Relaxed structures: Pnma Ni2Si(001) on Fm-3m BaSe(100)

5 cells of Ni2Si(001) on 4 of BaSe(100), with [100] along [011]; the film is strained by +1.1% and −4.9% in the plane and +1.7% along its normal. The learned potential PET-MAD placed the film on the substrate, for up to three pairs of terminations. DFT then relaxed up to 6 Å on each side of the interface, with the rest of the substrate held and the rest of the film rigid, and the same atoms of each slab alone.

The interface (24 Ba, 80 Ni, 24 Se and 40 Si atoms), relaxed in r2SCAN+rVV10:
168
Lattice="4.6734 0 0 0 18.6937 0 0 0 46.08" pbc="T T F"
Se 0.002 0.005 6.989
Ba 2.339 2.341 7.011
Se 0.002 4.679 6.989
Ba 2.339 7.014 7.011
Se 0.002 9.352 6.989
Ba 2.339 11.687 7.011
Se 0.002 14.026 6.989
Ba 2.339 16.361 7.011
Ba 0.003 0.005 10.241
Se 2.338 2.343 10.247
Ba 0.003 4.679 10.241
Se 2.338 7.017 10.247
Ba 0.003 9.352 10.241
Se 2.338 11.69 10.247
Ba 0.003 14.026 10.241
Se 2.338 16.363 10.247
Se 0 0 13.562
Ba 2.337 2.337 13.562
Se 0 4.673 13.562
Ba 2.337 7.01 13.562
Se 0 9.347 13.562
Ba 2.337 11.684 13.562
Se 0 14.02 13.562
Ba 2.337 16.357 13.562
Ba 0 0 16.866
Se 2.337 2.337 16.866
Ba 0 4.673 16.866
Se 2.337 7.01 16.866
Ba 0 9.347 16.866
Se 2.337 11.684 16.866
Ba 0 14.02 16.866
Se 2.337 16.357 16.866
Ba 2.334 2.325 20.101
Se 4.668 4.661 20.108
Ba 2.331 6.965 20.144
Ba 2.331 16.378 20.143
Se 4.668 18.682 20.108
Se 4.663 9.361 20.241
Ba 2.325 11.672 20.215
Se 4.663 13.982 20.239
Se 2.318 2.312 23.25
Se 2.306 6.778 23.315
Se 2.307 16.539 23.313
Ba 0.004 0.077 23.44
Ba 0.003 4.549 23.44
Ba 4.673 9.129 23.579
Ba 0 14.191 23.578
Se 2.209 11.657 23.87
Ni 2.232 2.305 25.604
Ni 2.236 6.127 25.626
Ni 2.235 17.177 25.625
Ni 2.265 9.944 25.737
Ni 2.264 13.361 25.737
Si 3.218 0.404 26.372
Si 3.219 4.206 26.371
Si 3.265 7.99 26.376
Si 3.264 15.314 26.377
Si 3.467 11.652 26.477
Ni 0.862 0.419 26.765
Ni 0.862 4.19 26.764
Ni 0.902 7.955 26.756
Ni 0.901 15.347 26.756
Ni 0.964 11.651 26.873
Ni 3.998 2.305 27.466
Ni 4.017 6.083 27.472
Ni 4.016 17.22 27.473
Ni 4.068 9.777 27.571
Ni 4.068 13.526 27.571
Si 1.569 2.304 27.906
Si 1.576 6.048 27.911
Si 1.576 17.253 27.911
Si 1.617 9.759 27.987
Si 1.617 13.543 27.988
Ni 2.74 0.428 28.661
Ni 2.74 4.18 28.661
Ni 2.751 7.895 28.68
Ni 2.749 11.651 28.701
Ni 2.751 15.407 28.68
Ni 0.406 0.438 29.231
Ni 0.406 4.168 29.231
Ni 0.413 7.905 29.235
Ni 0.413 15.395 29.235
Ni 0.409 11.65 29.289
Si 3.907 2.303 29.836
Si 3.914 6.032 29.844
Si 3.914 17.267 29.844
Si 3.918 9.773 29.892
Si 3.918 13.527 29.893
Ni 1.691 2.304 30.289
Ni 1.691 6.037 30.291
Ni 1.7 9.771 30.317
Ni 1.7 13.529 30.317
Ni 1.691 17.264 30.291
Ni 3.324 0.435 31.113
Ni 3.324 4.169 31.113
Ni 3.324 7.898 31.121
Ni 3.315 11.649 31.136
Ni 3.323 15.4 31.122
Si 1.091 0.434 31.541
Si 1.091 4.173 31.541
Si 1.091 7.912 31.541
Si 1.091 11.651 31.541
Si 1.091 15.389 31.541
Ni 4.614 2.299 32.188
Ni 4.614 6.038 32.188
Ni 4.614 9.777 32.188
Ni 4.614 13.515 32.188
Ni 4.614 17.254 32.188
Ni 2.277 2.301 32.789
Ni 2.277 6.04 32.789
Ni 2.277 9.778 32.789
Ni 2.277 13.517 32.789
Ni 2.277 17.256 32.789
Si 3.426 0.436 33.436
Si 3.426 4.175 33.436
Si 3.426 7.913 33.436
Si 3.426 11.652 33.436
Si 3.426 15.391 33.436
Ni 0.986 0.42 33.869
Ni 0.986 4.159 33.869
Ni 0.986 7.897 33.869
Ni 0.986 11.636 33.869
Ni 0.986 15.375 33.869
Ni 4.072 2.298 34.653
Ni 4.072 6.037 34.653
Ni 4.072 9.776 34.653
Ni 4.072 13.515 34.653
Ni 4.072 17.253 34.653
Si 1.634 2.294 35.11
Si 1.634 6.032 35.11
Si 1.634 9.771 35.11
Si 1.634 13.51 35.11
Si 1.634 17.249 35.11
Ni 2.796 0.426 35.735
Ni 2.796 4.165 35.735
Ni 2.796 7.904 35.735
Ni 2.796 11.643 35.735
Ni 2.796 15.381 35.735
Ni 0.464 0.425 36.299
Ni 0.464 4.164 36.299
Ni 0.464 7.903 36.299
Ni 0.464 11.641 36.299
Ni 0.464 15.38 36.299
Si 3.959 2.296 36.965
Si 3.959 6.034 36.965
Si 3.959 9.773 36.965
Si 3.959 13.512 36.965
Si 3.959 17.25 36.965
Ni 1.752 2.294 37.464
Ni 1.752 6.032 37.464
Ni 1.752 9.771 37.464
Ni 1.752 13.51 37.464
Ni 1.752 17.249 37.464
Ni 3.278 0.425 38.191
Ni 3.278 4.164 38.191
Ni 3.278 7.902 38.191
Ni 3.278 11.641 38.191
Ni 3.278 15.38 38.191
Si 1.025 0.425 38.642
Si 1.025 4.164 38.642
Si 1.025 7.903 38.642
Si 1.025 11.642 38.642
Si 1.025 15.38 38.642
Ni 4.542 2.295 39.133
Ni 4.542 6.033 39.133
Ni 4.542 9.772 39.133
Ni 4.542 13.511 39.133
Ni 4.542 17.25 39.133

The strained slab of Pnma Ni2Si(001) alone (80 Ni and 40 Si atoms), relaxed in r2SCAN+rVV10:
120
Lattice="4.6734 0 0 0 18.6937 0 0 0 26.88" pbc="T T F"
Ni 2.143 2.301 6.77
Ni 2.143 6.039 6.77
Ni 2.143 9.778 6.77
Ni 2.143 13.517 6.77
Ni 2.143 17.256 6.77
Si 3.323 0.431 7.214
Si 3.323 4.17 7.214
Si 3.323 7.909 7.214
Si 3.323 11.647 7.214
Si 3.323 15.386 7.214
Ni 0.879 0.431 7.719
Ni 0.879 4.17 7.719
Ni 0.879 7.909 7.719
Ni 0.879 11.647 7.719
Ni 0.879 15.386 7.719
Ni 4.026 2.3 8.436
Ni 4.026 6.039 8.436
Ni 4.026 9.778 8.436
Ni 4.026 13.517 8.436
Ni 4.026 17.256 8.436
Si 1.556 2.3 8.935
Si 1.556 6.039 8.935
Si 1.556 9.778 8.935
Si 1.556 13.517 8.935
Si 1.556 17.255 8.935
Ni 2.756 0.431 9.595
Ni 2.756 4.17 9.595
Ni 2.756 7.909 9.595
Ni 2.756 11.647 9.595
Ni 2.756 15.386 9.595
Ni 0.411 0.431 10.177
Ni 0.411 4.17 10.177
Ni 0.411 7.909 10.177
Ni 0.411 11.647 10.177
Ni 0.411 15.386 10.177
Si 3.897 2.3 10.793
Si 3.897 6.039 10.793
Si 3.897 9.777 10.793
Si 3.897 13.516 10.793
Si 3.897 17.255 10.793
Ni 1.677 2.301 11.26
Ni 1.677 6.04 11.26
Ni 1.677 9.778 11.26
Ni 1.677 13.517 11.26
Ni 1.677 17.256 11.26
Ni 3.294 0.43 12.052
Ni 3.294 4.169 12.052
Ni 3.294 7.907 12.052
Ni 3.294 11.646 12.052
Ni 3.294 15.385 12.052
Si 1.059 0.431 12.49
Si 1.059 4.17 12.49
Si 1.059 7.909 12.49
Si 1.059 11.648 12.49
Si 1.059 15.386 12.49
Ni 4.583 2.296 13.136
Ni 4.583 6.035 13.136
Ni 4.583 9.774 13.136
Ni 4.583 13.512 13.136
Ni 4.583 17.251 13.136
Ni 2.245 2.298 13.738
Ni 2.245 6.037 13.738
Ni 2.245 9.775 13.738
Ni 2.245 13.514 13.738
Ni 2.245 17.253 13.738
Si 3.394 0.433 14.385
Si 3.394 4.172 14.385
Si 3.394 7.91 14.385
Si 3.394 11.649 14.385
Si 3.394 15.388 14.385
Ni 0.954 0.417 14.817
Ni 0.954 4.156 14.817
Ni 0.954 7.894 14.817
Ni 0.954 11.633 14.817
Ni 0.954 15.372 14.817
Ni 4.04 2.295 15.602
Ni 4.04 6.034 15.602
Ni 4.04 9.773 15.602
Ni 4.04 13.512 15.602
Ni 4.04 17.25 15.602
Si 1.602 2.291 16.059
Si 1.602 6.029 16.059
Si 1.602 9.768 16.059
Si 1.602 13.507 16.059
Si 1.602 17.246 16.059
Ni 2.765 0.423 16.684
Ni 2.765 4.162 16.684
Ni 2.765 7.901 16.684
Ni 2.765 11.64 16.684
Ni 2.765 15.378 16.684
Ni 0.432 0.422 17.248
Ni 0.432 4.161 17.248
Ni 0.432 7.9 17.248
Ni 0.432 11.638 17.248
Ni 0.432 15.377 17.248
Si 3.927 2.292 17.914
Si 3.927 6.031 17.914
Si 3.927 9.77 17.914
Si 3.927 13.509 17.914
Si 3.927 17.247 17.914
Ni 1.72 2.291 18.413
Ni 1.72 6.029 18.413
Ni 1.72 9.768 18.413
Ni 1.72 13.507 18.413
Ni 1.72 17.246 18.413
Ni 3.246 0.422 19.139
Ni 3.246 4.161 19.139
Ni 3.246 7.899 19.139
Ni 3.246 11.638 19.139
Ni 3.246 15.377 19.139
Si 0.993 0.422 19.59
Si 0.993 4.161 19.59
Si 0.993 7.9 19.59
Si 0.993 11.639 19.59
Si 0.993 15.377 19.59
Ni 4.51 2.292 20.082
Ni 4.51 6.03 20.082
Ni 4.51 9.769 20.082
Ni 4.51 13.508 20.082
Ni 4.51 17.247 20.082

The interface (24 Ba, 80 Ni, 24 Se and 40 Si atoms), relaxed in r2SCAN+rVV10:
168
Lattice="4.6734 0 0 0 18.6937 0 0 0 46.08" pbc="T T F"
Se 0.002 0.005 7.025
Ba 2.339 2.341 7.048
Se 0.002 4.679 7.025
Ba 2.339 7.014 7.048
Se 0.002 9.352 7.025
Ba 2.339 11.687 7.048
Se 0.002 14.026 7.025
Ba 2.339 16.361 7.048
Ba 0.003 0.005 10.277
Se 2.338 2.343 10.283
Ba 0.003 4.679 10.277
Se 2.338 7.017 10.283
Ba 0.003 9.352 10.277
Se 2.338 11.69 10.283
Ba 0.003 14.026 10.277
Se 2.338 16.363 10.283
Se 0 0 13.598
Ba 2.337 2.337 13.598
Se 0 4.673 13.598
Ba 2.337 7.01 13.598
Se 0 9.347 13.598
Ba 2.337 11.684 13.598
Se 0 14.02 13.598
Ba 2.337 16.357 13.598
Ba 0 0 16.902
Se 2.337 2.337 16.902
Ba 0 4.673 16.902
Se 2.337 7.01 16.902
Ba 0 9.347 16.902
Se 2.337 11.684 16.902
Ba 0 14.02 16.902
Se 2.337 16.357 16.902
Se 4.659 -0.001 20.222
Ba 2.319 2.414 20.184
Se 4.654 4.696 20.164
Ba 2.317 7.025 20.163
Se 4.654 9.353 20.164
Ba 2.319 11.636 20.183
Se 4.659 14.05 20.224
Ba 2.324 16.371 20.268
Se 2.298 7.042 23.342
Se 2.295 2.571 23.4
Se 2.295 11.509 23.396
Ba 4.637 0.301 23.467
Ba 4.643 4.846 23.527
Ba 4.643 9.235 23.53
Ba 4.636 13.772 23.474
Se 2.332 16.393 23.935
Ni 2.405 3.123 25.778
Ni 2.398 7.051 25.757
Ni 2.405 10.982 25.777
Ni 2.461 14.841 25.876
Ni 2.461 17.956 25.875
Si 0.159 7.053 26.332
Si 0.173 3.215 26.369
Si 0.172 10.892 26.366
Si 0.288 14.613 26.472
Si 0.288 18.19 26.473
Ni 3.699 1.316 26.936
Ni 3.694 5.133 26.897
Ni 3.695 8.973 26.896
Ni 3.7 12.791 26.936
Ni 3.783 16.401 27.158
Ni 1.343 5.168 27.341
Ni 1.344 8.941 27.339
Ni 1.351 1.418 27.44
Ni 1.352 12.691 27.435
Ni 1.401 16.401 27.638
Si 2.581 7.055 28.04
Si 2.591 3.311 28.062
Si 2.592 10.798 28.061
Si 2.596 14.516 28.179
Si 2.595 18.287 28.178
Ni 0.158 7.056 28.636
Ni 0.162 3.33 28.661
Ni 0.163 10.781 28.66
Ni 0.155 14.515 28.735
Ni 0.154 18.288 28.735
Ni 3.208 5.195 29.35
Ni 3.208 8.915 29.349
Ni 3.217 1.48 29.393
Ni 3.218 12.629 29.393
Ni 3.197 16.401 29.486
Si 0.783 5.2 29.832
Si 0.783 8.913 29.832
Si 0.791 1.475 29.863
Si 0.792 12.636 29.862
Si 0.766 16.402 29.912
Ni 1.968 3.347 30.473
Ni 1.968 7.056 30.462
Ni 1.969 10.764 30.472
Ni 1.957 14.501 30.515
Ni 1.956 18.304 30.515
Ni 4.296 3.323 31.113
Ni 4.296 7.06 31.103
Ni 4.297 10.796 31.113
Ni 4.288 14.533 31.143
Ni 4.287 18.279 31.143
Si 3.131 1.447 31.751
Si 3.131 5.185 31.751
Si 3.131 8.924 31.751
Si 3.131 12.663 31.751
Si 3.131 16.402 31.751
Ni 0.897 1.461 32.184
Ni 0.897 5.2 32.184
Ni 0.897 8.939 32.184
Ni 0.897 12.678 32.184
Ni 0.897 16.416 32.184
Ni 2.494 3.331 32.981
Ni 2.494 7.069 32.981
Ni 2.494 10.808 32.981
Ni 2.494 14.547 32.981
Ni 2.494 18.286 32.981
Si 0.261 3.346 33.414
Si 0.261 7.085 33.414
Si 0.261 10.824 33.414
Si 0.261 14.563 33.414
Si 0.261 18.301 33.414
Ni 3.785 1.472 34.06
Ni 3.785 5.211 34.06
Ni 3.785 8.95 34.06
Ni 3.785 12.689 34.06
Ni 3.785 16.427 34.06
Ni 1.451 1.475 34.62
Ni 1.451 5.214 34.62
Ni 1.451 8.953 34.62
Ni 1.451 12.691 34.62
Ni 1.451 16.43 34.62
Si 2.588 3.345 35.321
Si 2.588 7.084 35.321
Si 2.588 10.822 35.321
Si 2.588 14.561 35.321
Si 2.588 18.3 35.321
Ni 0.172 3.345 35.72
Ni 0.172 7.084 35.72
Ni 0.172 10.823 35.72
Ni 0.172 14.562 35.72
Ni 0.172 18.3 35.72
Ni 3.239 1.476 36.51
Ni 3.239 5.215 36.51
Ni 3.239 8.953 36.51
Ni 3.239 12.692 36.51
Ni 3.239 16.431 36.51
Si 0.853 1.477 36.897
Si 0.853 5.216 36.897
Si 0.853 8.954 36.897
Si 0.853 12.693 36.897
Si 0.853 16.432 36.897
Ni 1.988 3.346 37.752
Ni 1.988 7.085 37.752
Ni 1.988 10.824 37.752
Ni 1.988 14.562 37.752
Ni 1.988 18.301 37.752
Ni 4.301 3.346 38.129
Ni 4.301 7.085 38.129
Ni 4.301 10.823 38.129
Ni 4.301 14.562 38.129
Ni 4.301 18.301 38.129
Si 3.163 1.477 38.842
Si 3.163 5.215 38.842
Si 3.163 8.954 38.842
Si 3.163 12.693 38.842
Si 3.163 16.432 38.842
Ni 0.885 1.477 39.089
Ni 0.885 5.215 39.089
Ni 0.885 8.954 39.089
Ni 0.885 12.693 39.089
Ni 0.885 16.431 39.089

The strained slab of Pnma Ni2Si(001) alone (80 Ni and 40 Si atoms), relaxed in r2SCAN+rVV10:
120
Lattice="4.6734 0 0 0 18.6937 0 0 0 26.88" pbc="T T F"
Ni 2.44 3.319 6.907
Ni 2.44 7.058 6.907
Ni 2.44 10.797 6.907
Ni 2.44 14.536 6.907
Ni 2.44 18.274 6.907
Si 0.173 3.319 7.147
Si 0.173 7.058 7.147
Si 0.173 10.796 7.147
Si 0.173 14.535 7.147
Si 0.173 18.274 7.147
Ni 3.722 1.45 7.857
Ni 3.722 5.189 7.857
Ni 3.722 8.927 7.857
Ni 3.722 12.666 7.857
Ni 3.722 16.405 7.857
Ni 1.363 1.449 8.234
Ni 1.363 5.188 8.233
Ni 1.363 8.927 8.234
Ni 1.363 12.665 8.233
Ni 1.363 16.404 8.234
Si 2.557 3.318 9.093
Si 2.557 7.057 9.093
Si 2.557 10.796 9.093
Si 2.557 14.535 9.093
Si 2.557 18.273 9.093
Ni 0.159 3.319 9.499
Ni 0.159 7.057 9.499
Ni 0.159 10.796 9.499
Ni 0.159 14.535 9.499
Ni 0.159 18.273 9.499
Ni 3.223 1.449 10.277
Ni 3.223 5.188 10.277
Ni 3.223 8.926 10.277
Ni 3.223 12.665 10.277
Ni 3.223 16.404 10.277
Si 0.787 1.45 10.702
Si 0.787 5.189 10.702
Si 0.787 8.927 10.702
Si 0.787 12.666 10.702
Si 0.787 16.405 10.702
Ni 1.939 3.319 11.362
Ni 1.939 7.058 11.362
Ni 1.939 10.796 11.362
Ni 1.939 14.535 11.362
Ni 1.939 18.274 11.362
Ni 4.275 3.321 11.968
Ni 4.275 7.059 11.968
Ni 4.275 10.798 11.968
Ni 4.275 14.537 11.968
Ni 4.275 18.276 11.968
Si 3.111 1.447 12.612
Si 3.111 5.186 12.612
Si 3.111 8.924 12.612
Si 3.111 12.663 12.612
Si 3.111 16.402 12.612
Ni 0.877 1.462 13.045
Ni 0.877 5.2 13.045
Ni 0.877 8.939 13.045
Ni 0.877 12.678 13.045
Ni 0.877 16.417 13.045
Ni 2.475 3.331 13.841
Ni 2.475 7.07 13.841
Ni 2.475 10.809 13.841
Ni 2.475 14.547 13.841
Ni 2.475 18.286 13.841
Si 0.242 3.347 14.275
Si 0.242 7.085 14.275
Si 0.242 10.824 14.275
Si 0.242 14.563 14.275
Si 0.242 18.302 14.275
Ni 3.765 1.473 14.921
Ni 3.765 5.211 14.921
Ni 3.765 8.95 14.921
Ni 3.765 12.689 14.921
Ni 3.765 16.428 14.921
Ni 1.432 1.476 15.48
Ni 1.432 5.214 15.48
Ni 1.432 8.953 15.48
Ni 1.432 12.692 15.48
Ni 1.432 16.43 15.48
Si 2.568 3.345 16.182
Si 2.568 7.084 16.182
Si 2.568 10.823 16.182
Si 2.568 14.561 16.182
Si 2.568 18.3 16.182
Ni 0.152 3.346 16.581
Ni 0.152 7.085 16.581
Ni 0.152 10.823 16.581
Ni 0.152 14.562 16.581
Ni 0.152 18.301 16.581
Ni 3.219 1.476 17.371
Ni 3.219 5.215 17.371
Ni 3.219 8.954 17.371
Ni 3.219 12.693 17.371
Ni 3.219 16.431 17.371
Si 0.833 1.477 17.757
Si 0.833 5.216 17.757
Si 0.833 8.955 17.757
Si 0.833 12.693 17.757
Si 0.833 16.432 17.757
Ni 1.968 3.346 18.613
Ni 1.968 7.085 18.613
Ni 1.968 10.824 18.613
Ni 1.968 14.563 18.613
Ni 1.968 18.301 18.613
Ni 4.282 3.346 18.99
Ni 4.282 7.085 18.99
Ni 4.282 10.824 18.99
Ni 4.282 14.562 18.99
Ni 4.282 18.301 18.99
Si 3.143 1.477 19.702
Si 3.143 5.216 19.702
Si 3.143 8.955 19.702
Si 3.143 12.693 19.702
Si 3.143 16.432 19.702
Ni 0.865 1.477 19.95
Ni 0.865 5.216 19.95
Ni 0.865 8.954 19.95
Ni 0.865 12.693 19.95
Ni 0.865 16.432 19.95

The interface (24 Ba, 80 Ni, 24 Se and 40 Si atoms), relaxed in r2SCAN+rVV10:
168
Lattice="4.6734 0 0 0 18.6937 0 0 0 46.08" pbc="T T F"
Se 0.002 0.005 6.941
Se 0.002 4.679 6.941
Se 0.002 9.352 6.941
Se 0.002 14.026 6.941
Ba 2.339 2.341 6.963
Ba 2.339 7.014 6.963
Ba 2.339 11.687 6.963
Ba 2.339 16.361 6.963
Ba 0.003 0.005 10.193
Se 2.338 2.343 10.199
Ba 0.003 4.679 10.193
Se 2.338 7.017 10.199
Ba 0.003 9.352 10.193
Se 2.338 11.69 10.199
Ba 0.003 14.026 10.193
Se 2.338 16.363 10.199
Se 0 0 13.514
Ba 2.337 2.337 13.514
Se 0 4.673 13.514
Ba 2.337 7.01 13.514
Se 0 9.347 13.514
Ba 2.337 11.684 13.514
Se 0 14.02 13.514
Ba 2.337 16.357 13.514
Ba 0 0 16.818
Se 2.337 2.337 16.818
Ba 0 4.673 16.818
Se 2.337 7.01 16.818
Ba 0 9.347 16.818
Se 2.337 11.684 16.818
Ba 0 14.02 16.818
Se 2.337 16.357 16.818
Ba 2.345 2.332 20.052
Se 0.009 4.725 20.095
Ba 2.345 7.043 20.124
Ba 2.347 11.68 20.081
Ba 2.345 16.316 20.123
Se 0.009 18.633 20.093
Se 0.013 9.362 20.162
Se 0.013 13.997 20.162
Se 2.371 2.326 23.144
Se 2.366 11.678 23.302
Ba 0.021 0.041 23.406
Ba 0.021 4.612 23.406
Se 2.381 7.129 23.449
Se 2.381 16.224 23.447
Ba 0.01 9.426 23.61
Ba 0.01 13.928 23.61
Si 2.247 11.68 25.751
Si 2.234 15.625 25.849
Si 2.235 7.734 25.85
Si 2.284 0.544 26.035
Si 2.284 4.127 26.036
Ni 4.617 0.492 26.444
Ni 4.617 4.177 26.445
Ni 4.603 7.893 26.424
Ni 4.639 11.68 26.374
Ni 4.603 15.469 26.424
Ni 1.637 9.751 26.823
Ni 1.636 13.609 26.823
Ni 1.468 6.023 27.135
Ni 1.47 17.339 27.132
Ni 1.434 2.334 27.228
Si 3.836 2.334 27.469
Si 3.88 6.051 27.484
Si 4.061 9.809 27.508
Si 4.06 13.551 27.507
Si 3.882 17.311 27.484
Ni 2.794 11.68 28.082
Ni 2.807 7.96 28.165
Ni 2.807 15.402 28.164
Ni 2.817 0.463 28.288
Ni 2.817 4.205 28.289
Ni 0.496 0.45 28.85
Ni 0.489 7.953 28.836
Ni 0.473 11.68 28.816
Ni 0.489 15.405 28.835
Ni 0.495 4.215 28.851
Si 1.687 9.824 29.302
Si 1.688 13.536 29.302
Si 1.665 2.333 29.509
Si 1.672 6.093 29.455
Si 1.672 17.266 29.453
Ni 3.899 2.333 29.861
Ni 3.892 6.083 29.862
Ni 3.887 9.814 29.856
Ni 3.887 13.545 29.856
Ni 3.892 17.276 29.861
Ni 2.252 11.68 30.63
Ni 2.279 0.449 30.703
Ni 2.279 4.216 30.703
Ni 2.264 7.973 30.662
Ni 2.264 15.387 30.662
Si 4.493 0.46 31.12
Si 4.493 4.206 31.12
Si 4.484 7.949 31.119
Si 4.477 11.68 31.113
Si 4.484 15.412 31.119
Ni 0.994 2.334 31.753
Ni 0.994 6.073 31.753
Ni 0.994 9.812 31.753
Ni 0.994 13.55 31.753
Ni 0.994 17.289 31.753
Ni 3.331 2.333 32.354
Ni 3.331 6.072 32.354
Ni 3.331 9.81 32.354
Ni 3.331 13.549 32.354
Ni 3.331 17.288 32.354
Si 2.179 0.459 33.002
Si 2.179 4.198 33.002
Si 2.179 7.936 33.002
Si 2.179 11.675 33.002
Si 2.179 15.414 33.002
Ni 4.619 0.474 33.434
Ni 4.619 4.213 33.434
Ni 4.619 7.951 33.434
Ni 4.619 11.69 33.434
Ni 4.619 15.429 33.434
Ni 1.525 2.334 34.217
Ni 1.525 6.073 34.217
Ni 1.525 9.812 34.217
Ni 1.525 13.551 34.217
Ni 1.525 17.289 34.217
Si 3.956 2.341 34.635
Si 3.956 6.08 34.635
Si 3.956 9.819 34.635
Si 3.956 13.557 34.635
Si 3.956 17.296 34.635
Ni 2.791 0.469 35.314
Ni 2.791 4.208 35.314
Ni 2.791 7.946 35.314
Ni 2.791 11.685 35.314
Ni 2.791 15.424 35.314
Ni 0.456 0.472 35.897
Ni 0.456 4.211 35.897
Ni 0.456 7.949 35.897
Ni 0.456 11.688 35.897
Ni 0.456 15.427 35.897
Si 1.613 2.341 36.538
Si 1.613 6.08 36.538
Si 1.613 9.819 36.538
Si 1.613 13.557 36.538
Si 1.613 17.296 36.538
Ni 3.833 2.341 36.898
Ni 3.833 6.08 36.898
Ni 3.833 9.818 36.898
Ni 3.833 13.557 36.898
Ni 3.833 17.296 36.898
Ni 2.23 0.472 37.795
Ni 2.23 4.211 37.795
Ni 2.23 7.95 37.795
Ni 2.23 11.688 37.795
Ni 2.23 15.427 37.795
Si 4.425 0.473 38.387
Si 4.425 4.212 38.387
Si 4.425 7.95 38.387
Si 4.425 11.689 38.387
Si 4.425 15.428 38.387
Ni 0.952 2.341 38.721
Ni 0.952 6.08 38.721
Ni 0.952 9.819 38.721
Ni 0.952 13.558 38.721
Ni 0.952 17.296 38.721
Ni 3.247 2.343 39.175
Ni 3.247 6.082 39.175
Ni 3.247 9.82 39.175
Ni 3.247 13.559 39.175
Ni 3.247 17.298 39.175

The strained slab of Pnma Ni2Si(001) alone (80 Ni and 40 Si atoms), relaxed in r2SCAN+rVV10:
120
Lattice="4.6734 0 0 0 18.6937 0 0 0 26.88" pbc="T T F"
Si 2.243 0.465 6.806
Si 2.243 4.204 6.807
Si 2.243 7.942 6.806
Si 2.243 11.681 6.807
Si 2.243 15.419 6.806
Ni 4.583 0.464 7.171
Ni 4.582 4.203 7.172
Ni 4.582 7.942 7.172
Ni 4.582 11.681 7.172
Ni 4.582 15.42 7.172
Ni 1.474 2.334 7.914
Ni 1.473 6.073 7.915
Ni 1.474 9.811 7.914
Ni 1.473 13.55 7.915
Ni 1.474 17.289 7.914
Si 3.905 2.334 8.287
Si 3.905 6.073 8.287
Si 3.906 9.811 8.288
Si 3.905 13.55 8.287
Si 3.906 17.289 8.288
Ni 2.808 0.465 9.043
Ni 2.808 4.203 9.044
Ni 2.808 7.942 9.044
Ni 2.808 11.681 9.044
Ni 2.808 15.42 9.044
Ni 0.482 0.464 9.608
Ni 0.482 4.203 9.608
Ni 0.482 7.941 9.608
Ni 0.482 11.68 9.608
Ni 0.482 15.419 9.608
Si 1.66 2.333 10.248
Si 1.66 6.072 10.249
Si 1.66 9.811 10.248
Si 1.66 13.55 10.249
Si 1.66 17.288 10.248
Ni 3.894 2.334 10.672
Ni 3.894 6.072 10.672
Ni 3.894 9.811 10.672
Ni 3.894 13.55 10.671
Ni 3.894 17.288 10.672
Ni 2.272 0.464 11.49
Ni 2.272 4.203 11.49
Ni 2.272 7.941 11.49
Ni 2.272 11.68 11.49
Ni 2.272 15.419 11.49
Si 4.497 0.465 11.92
Si 4.497 4.203 11.92
Si 4.497 7.942 11.92
Si 4.497 11.681 11.92
Si 4.497 15.419 11.92
Ni 0.998 2.334 12.569
Ni 0.998 6.073 12.569
Ni 0.998 9.812 12.569
Ni 0.998 13.551 12.569
Ni 0.998 17.29 12.569
Ni 3.335 2.333 13.169
Ni 3.335 6.072 13.169
Ni 3.335 9.811 13.169
Ni 3.335 13.55 13.169
Ni 3.335 17.288 13.169
Si 2.183 0.46 13.817
Si 2.183 4.198 13.817
Si 2.183 7.937 13.817
Si 2.183 11.676 13.817
Si 2.183 15.415 13.817
Ni 4.623 0.474 14.25
Ni 4.623 4.213 14.25
Ni 4.623 7.952 14.25
Ni 4.623 11.69 14.25
Ni 4.623 15.429 14.25
Ni 1.529 2.335 15.032
Ni 1.529 6.074 15.032
Ni 1.529 9.812 15.032
Ni 1.529 13.551 15.032
Ni 1.529 17.29 15.032
Si 3.961 2.342 15.45
Si 3.961 6.08 15.45
Si 3.961 9.819 15.45
Si 3.961 13.558 15.45
Si 3.961 17.297 15.45
Ni 2.795 0.469 16.129
Ni 2.795 4.208 16.129
Ni 2.795 7.947 16.129
Ni 2.795 11.686 16.129
Ni 2.795 15.424 16.129
Ni 0.46 0.472 16.713
Ni 0.46 4.211 16.713
Ni 0.46 7.95 16.713
Ni 0.46 11.688 16.713
Ni 0.46 15.427 16.713
Si 1.617 2.342 17.354
Si 1.617 6.08 17.354
Si 1.617 9.819 17.354
Si 1.617 13.558 17.354
Si 1.617 17.297 17.354
Ni 3.837 2.341 17.714
Ni 3.837 6.08 17.714
Ni 3.837 9.819 17.714
Ni 3.837 13.558 17.714
Ni 3.837 17.296 17.714
Ni 2.234 0.473 18.61
Ni 2.234 4.211 18.61
Ni 2.234 7.95 18.61
Ni 2.234 11.689 18.61
Ni 2.234 15.428 18.61
Si 4.429 0.473 19.202
Si 4.429 4.212 19.202
Si 4.429 7.951 19.202
Si 4.429 11.69 19.202
Si 4.429 15.428 19.202
Ni 0.956 2.342 19.536
Ni 0.956 6.081 19.536
Ni 0.956 9.819 19.536
Ni 0.956 13.558 19.536
Ni 0.956 17.297 19.536
Ni 3.251 2.343 19.991
Ni 3.251 6.082 19.991
Ni 3.251 9.821 19.991
Ni 3.251 13.559 19.991
Ni 3.251 17.298 19.991
